Relaxed point defects in MoN2 (P-6m2)

Each is one defect in a periodic cell, named by the atoms that it adds and removes. Nearby atoms may have rearranged, and its site needn't be the most stable one. Unless it was free, the lattice is the bulk crystal's, which may come from another functional.

I in place of one N atom (IMo24N47, charge +2), loosely relaxed in r2SCAN:
72
Lattice="5.8117 0 -7.7523 -2.9059 5.0331 -7.7523 2.9059 5.0331 7.7523" pbc="T T T"
Mo 2.9 4.957 -11.522
N 1.433 4.159 -10.362
N 4.369 4.174 -10.393
N 2.904 6.712 -10.278
N 1.427 4.19 -8.976
N 4.338 4.254 -9.018
N 2.905 6.711 -8.924
Mo 4.205 2.599 -7.886
Mo -0.006 5.036 -7.761
Mo 2.885 5.052 -7.737
Mo 4.359 7.521 -7.737
Mo 1.48 7.557 -7.736
N 2.85 1.693 -6.529
N -1.439 4.141 -6.528
N 1.428 4.199 -6.519
N 4.316 4.228 -6.523
N 0.046 6.73 -6.521
N 2.905 6.711 -6.498
N 5.818 6.687 -6.519
N 4.35 9.177 -6.524
I 5.812 1.675 -6.416
N 2.9 1.695 -5.125
N -1.467 4.182 -5.125
N 1.438 4.204 -5.13
N 4.341 4.191 -5.122
N 0.005 6.724 -5.119
N 2.904 6.71 -5.12
N 5.808 6.691 -5.13
N 4.367 9.215 -5.122
N 5.816 1.674 -4.623
Mo 2.926 0.002 -3.896
Mo 1.44 2.522 -3.901
Mo -0.004 5.043 -3.895
Mo 2.905 5.049 -3.887
Mo 5.808 5.019 -3.896
Mo 1.47 7.547 -3.887
Mo 4.35 7.536 -3.888
Mo 4.3 2.561 -3.77
Mo -1.38 7.583 -3.77
N -0.001 1.677 -2.688
N 1.446 4.222 -2.676
N 5.791 6.691 -2.678
N 1.484 9.222 -2.676
N 2.884 1.68 -2.642
N 4.338 4.228 -2.611
N 7.276 4.215 -2.641
N 0.037 6.71 -2.61
N 2.905 6.711 -2.646
N -0.002 1.675 -1.309
N 2.964 1.664 -1.266
N 7.222 4.144 -1.265
N 1.468 4.263 -1.294
N 2.902 6.71 -1.26
N 5.739 6.695 -1.295
N 1.503 9.176 -1.296
N 4.366 4.216 -1.224
N 0.012 6.689 -1.224
Mo 1.604 2.615 -0.129
Mo 0.009 9.884 -0.132
Mo 0.006 5.022 -0.009
Mo 5.82 5.044 -0.009
Mo 2.924 5.063 -0.007
Mo 1.475 7.524 -0.009
Mo 4.325 7.545 -0.01
N 1.493 4.235 1.225
N 4.377 4.212 1.234
N 2.903 6.711 1.235
N 1.47 4.19 2.628
N 4.377 4.201 2.623
N 2.904 6.71 2.615
Mo 2.923 5.041 3.852
Mo 1.458 7.537 3.852

I in place of one N atom (IMo24N47), loosely relaxed in r2SCAN:
72
Lattice="5.8117 0 -7.7523 -2.9059 5.0331 -7.7523 2.9059 5.0331 7.7523" pbc="T T T"
Mo 2.935 5.02 -11.55
N 1.452 4.18 -10.393
N 4.365 4.199 -10.411
N 2.94 6.733 -10.259
N 1.424 4.194 -9.001
N 4.35 4.286 -9.039
N 2.869 6.706 -8.909
Mo 4.164 2.594 -7.981
Mo -0.016 5.034 -7.769
Mo 2.868 5.043 -7.746
Mo 4.332 7.502 -7.735
N 2.776 1.691 -6.543
N -1.457 4.155 -6.55
N 1.418 4.19 -6.529
N 4.305 4.205 -6.549
N -0.017 6.719 -6.497
N 2.879 6.691 -6.502
N 5.808 6.683 -6.525
N 4.312 9.131 -6.531
I 5.475 1.524 -6.3
N 2.844 1.697 -5.145
N -1.471 4.203 -5.142
N 1.44 4.2 -5.137
N 4.346 4.168 -5.143
N 0.034 6.722 -5.1
N 2.91 6.694 -5.127
N 5.805 6.691 -5.139
N 4.349 9.186 -5.137
N 6.115 1.805 -4.578
Mo 2.931 0.012 -3.906
Mo 1.446 2.533 -3.904
Mo 0.014 5.035 -3.895
Mo 2.91 5.025 -3.891
Mo 5.804 5.024 -3.905
Mo 1.51 7.544 -3.886
Mo 4.357 7.535 -3.901
Mo 4.375 2.54 -3.801
Mo -1.271 7.638 -3.685
N 0.002 1.698 -2.7
N 1.447 4.198 -2.654
N 5.769 6.691 -2.698
N 1.505 9.232 -2.683
N 2.9 1.689 -2.647
N 4.339 4.198 -2.623
N 7.274 4.276 -2.63
N 0.103 6.693 -2.588
N 2.919 6.694 -2.65
N -0.053 1.659 -1.314
N 2.903 1.668 -1.254
N 7.189 4.145 -1.262
N 1.433 4.204 -1.265
N 2.882 6.682 -1.263
N 5.695 6.673 -1.321
N 1.525 9.183 -1.305
N 4.328 4.185 -1.237
N 0.021 6.676 -1.209
Mo -0.01 9.884 -0.185
Mo 1.471 2.533 -0.053
Mo 4.331 2.511 0.021
Mo -0.003 5.012 -0.007
Mo 2.887 5.023 -0.007
Mo 5.773 5.021 -0.02
Mo 1.466 7.518 -0.012
Mo 4.292 7.536 -0.029
N 1.452 4.178 1.248
N 4.345 4.195 1.234
N 2.881 6.699 1.228
N 1.477 4.207 2.646
N 4.38 4.204 2.624
N 2.901 6.723 2.606
Mo 1.453 7.551 3.837
Mo 2.936 5.071 3.852

I in place of one N atom (IMo24N47, charge +1, atomic moments summing to 0.9 μB), loosely relaxed in r2SCAN:
72
Lattice="5.8117 0 -7.7523 -2.9059 5.0331 -7.7523 2.9059 5.0331 7.7523" pbc="T T T"
Mo 2.914 4.979 -11.523
N 1.436 4.166 -10.374
N 4.367 4.182 -10.405
N 2.916 6.72 -10.254
N 1.419 4.191 -8.986
N 4.342 4.277 -9.034
N 2.881 6.709 -8.905
Mo 4.17 2.605 -7.958
Mo -0.019 5.03 -7.763
Mo 2.873 5.047 -7.737
Mo 1.444 7.55 -7.729
Mo 4.341 7.511 -7.73
N 2.814 1.69 -6.545
N -1.455 4.147 -6.54
N 1.418 4.191 -6.524
N 4.307 4.215 -6.539
N 0.001 6.722 -6.511
N 2.885 6.701 -6.499
N 5.811 6.684 -6.523
N 4.332 9.16 -6.532
I 5.629 1.608 -6.371
N 2.889 1.692 -5.141
N -1.475 4.192 -5.134
N 1.435 4.198 -5.135
N 4.342 4.175 -5.134
N 0.007 6.722 -5.11
N 2.902 6.701 -5.124
N 5.802 6.689 -5.135
N 4.364 9.215 -5.131
N 5.957 1.722 -4.569
Mo 2.924 0.003 -3.903
Mo 1.444 2.521 -3.909
Mo 0.001 5.037 -3.896
Mo 2.904 5.032 -3.891
Mo 5.803 5.018 -3.901
Mo 1.485 7.542 -3.889
Mo 4.347 7.539 -3.897
Mo 4.332 2.547 -3.776
Mo -1.331 7.603 -3.73
N -0.001 1.684 -2.705
N 1.443 4.204 -2.668
N 2.908 6.699 -2.651
N 5.773 6.688 -2.693
N 1.491 9.223 -2.684
N 2.887 1.681 -2.643
N 4.334 4.211 -2.616
N 7.274 4.239 -2.636
N 0.064 6.703 -2.597
N -0.036 1.667 -1.323
N 2.923 1.665 -1.258
N 7.203 4.141 -1.263
N 1.445 4.225 -1.281
N 2.888 6.69 -1.264
N 5.707 6.679 -1.313
N 1.51 9.176 -1.306
N 4.342 4.197 -1.23
N 0.013 6.683 -1.214
Mo 0 9.883 -0.169
Mo 1.522 2.566 -0.092
Mo -0.002 5.017 -0.009
Mo 2.899 5.037 -0.01
Mo 5.79 5.027 -0.016
Mo 1.47 7.521 -0.014
Mo 4.301 7.539 -0.021
N 1.465 4.199 1.234
N 4.355 4.202 1.233
N 2.888 6.699 1.228
N 1.467 4.187 2.635
N 4.373 4.199 2.622
N 2.901 6.711 2.607
Mo 2.924 5.05 3.849
Mo 1.454 7.54 3.841
